Relaxed point defects in AgHg2InTe4 (I-42m)

Each is one defect in a periodic cell, named by the atoms that it adds and removes. Nearby atoms may have rearranged, and its site needn't be the most stable one. Unless it was free, the lattice is the bulk crystal's, which may come from another functional.

One interstitial H atom (Ag6HHg12In6Te24, charge +1), loosely relaxed in r2SCAN:
49
Lattice="3.273 -9.8191 -6.4955 3.273 9.8191 -6.4955 9.8191 -3.273 6.4955" pbc="T T T"
Hg 6.568 -3.311 -9.764
Hg 9.977 -0.2 -9.593
Hg 6.343 3.424 -9.602
Te 4.878 -4.874 -8.087
Te 8.157 -1.681 -8.062
Te 4.862 1.618 -8.063
In 6.645 -6.452 -6.594
Ag 9.816 -3.275 -6.487
Ag 3.284 -3.242 -6.495
In 6.551 0.009 -6.476
In 13.078 -0.004 -6.471
In 6.533 6.535 -6.474
H 4.168 -8.908 -5.76
Te 8.212 -4.877 -4.877
Te 14.691 -4.936 -4.856
Te 4.896 -1.643 -4.91
Te 11.419 -1.645 -4.91
Te 8.211 1.654 -4.918
Te 4.893 4.868 -4.916
Te 5.117 -7.967 -4.66
Hg 9.851 -6.552 -3.25
Hg 13.042 -3.255 -3.25
Hg 3.284 0.036 -3.287
Hg 6.579 3.269 -3.26
Hg 6.545 -3.244 -3.24
Hg 9.812 0.005 -3.238
Hg 13.064 3.282 -3.238
Hg 9.822 6.506 -3.248
Te 11.443 -11.411 -1.63
Te 8.182 -8.153 -1.575
Te 4.926 -4.905 -1.577
Te 11.464 -4.921 -1.581
Te 1.665 -1.627 -1.615
Te 8.168 -1.613 -1.581
Te 4.943 1.615 -1.607
Te 11.465 1.625 -1.587
Te 8.157 4.932 -1.58
Ag 12.775 6.258 -0.287
Ag 6.542 -6.544 -0.004
In 9.807 -3.276 -0.008
Ag 6.556 0.009 -0.007
Ag 13.082 0.003 -0.009
In 9.798 3.259 -0.01
Te 11.452 -8.124 1.557
Te 8.163 -4.929 1.574
Te 4.957 -1.642 1.558
Te 11.466 -1.625 1.564
Te 8.161 1.613 1.58
Hg 9.863 0.016 3.205

One interstitial H atom (Ag6HHg12In6Te24, charge -1), loosely relaxed in r2SCAN:
49
Lattice="3.273 -9.8191 -6.4955 3.273 9.8191 -6.4955 9.8191 -3.273 6.4955" pbc="T T T"
Hg 6.528 -3.227 -9.781
Te 8.196 -1.605 -8.15
Te 4.894 1.627 -8.151
Te 4.908 -4.906 -8.137
Ag 3.329 -3.252 -6.551
Ag 9.768 -3.281 -6.581
Ag 3.327 3.261 -6.553
In 6.533 -6.563 -6.516
In 6.546 0.009 -6.537
In 13.777 -0.68 -5.899
Te 8.192 1.69 -4.966
Te 4.896 -8.187 -4.913
Te 8.189 -4.904 -4.941
Te 14.694 -4.873 -4.926
Te 11.308 -1.651 -4.924
H 14.781 -1.706 -4.857
Te 4.907 -1.634 -4.929
Te 4.886 4.918 -4.947
Hg 6.551 -3.274 -3.264
Hg 3.261 0.017 -3.272
Hg 6.54 3.294 -3.283
Hg 3.29 -6.431 -3.242
Hg 12.916 -3.281 -3.248
Hg 9.762 0.054 -3.249
Hg 6.624 -9.579 -3.146
Hg 9.544 -6.628 -3.133
Te 11.593 -11.554 -1.789
Te 11.403 -4.996 -1.601
Te 1.671 -1.65 -1.598
Te 8.162 -1.619 -1.582
Te 4.933 1.625 -1.612
Te 11.468 1.629 -1.604
Te 8.177 4.938 -1.628
Te 5.028 -4.957 -1.54
Te 8.415 -8.433 -1.399
Ag 6.715 -6.708 -0.124
In 3.333 -3.293 -0.019
In 9.832 -3.291 -0.021
Ag 0.027 -0.035 -0.033
Ag 6.544 0.001 0.022
In 9.812 3.276 -0.02
Te 8.14 -4.937 1.528
Te 11.493 -1.61 1.522
Te 11.506 -8.054 1.591
Te 4.858 -1.571 1.591
Te 8.108 1.707 1.569
Hg 9.805 0.075 3.111
Hg 9.782 -6.49 3.239
Hg 6.505 -3.245 3.154
